Relaxed point defects in TaReO6 (P21)

Each is one defect in a periodic cell, named by the atoms that it adds and removes. Nearby atoms may have rearranged, and its site needn't be the most stable one. Unless it was free, the lattice is the bulk crystal's, which may come from another functional.

One interstitial Ag atom (AgO48Re8Ta8), relaxed in r2SCAN with the lattice free:
65
Lattice="10.5827 0.004 0.0406 0.0042 10.5826 0 5.2589 -5.2893 7.9102" pbc="T T T"
O 6.589 0.235 0.029
O 6.622 5.093 0.029
O 9.438 7.944 0.042
O 3.778 7.967 0.02
Re 3.981 2.661 1.728
Re 9.218 2.667 1.748
Re 3.965 7.958 1.747
O 2.508 1.544 1.817
O 10.689 3.784 1.849
O 2.843 4.112 1.829
O 5.065 6.492 1.847
O 7.783 6.841 1.843
Re 9.238 7.953 1.767
O 5.419 9.07 1.834
O 8.132 -1.163 1.859
O 10.354 1.216 1.858
O 2.853 -1.176 2.079
O 5.059 1.209 2.105
O 7.795 1.557 2.134
O 5.4 3.771 2.125
O 8.137 4.119 2.116
O 10.343 6.504 2.108
O 2.508 6.849 2.094
O 10.692 9.062 2.126
Ta 6.599 0.01 2.304
Ta 11.882 -0.002 2.267
Ta 6.596 5.318 2.304
Ta 11.895 5.334 2.267
O 4.14 7.941 3.847
O 3.731 2.677 3.883
O 9.45 2.651 3.905
O 9.046 7.97 3.866
Ag 11.882 2.666 3.99
O 6.603 -0.174 4.083
O 11.867 0.235 4.065
O 11.897 5.098 4.066
O 6.578 5.503 4.082
Ta 3.945 -2.631 5.625
Ta 9.22 -2.624 5.645
Ta 3.961 2.669 5.682
Ta 9.208 2.659 5.702
O 12.98 -3.823 5.835
O 10.766 -1.428 5.825
O 5.13 1.116 5.841
O 7.688 1.465 5.834
O 5.479 3.863 5.825
O 10.422 6.419 5.844
O 13.328 -1.086 5.855
O 8.037 4.213 5.852
O 7.695 -3.809 6.105
O 5.466 -1.445 6.096
O 8.044 -1.092 6.092
O 10.424 1.13 6.11
O 12.992 1.465 6.131
O 10.756 3.867 6.122
O 13.324 4.202 6.122
O 5.121 6.42 6.08
Re 6.578 0.009 6.182
Re 11.874 -0.006 6.222
Re 6.587 5.319 6.182
Re 11.873 5.339 6.222
O 9.436 -2.641 7.922
O 14.294 -2.609 7.94
O 6.561 0.202 7.909
O 6.589 5.126 7.909
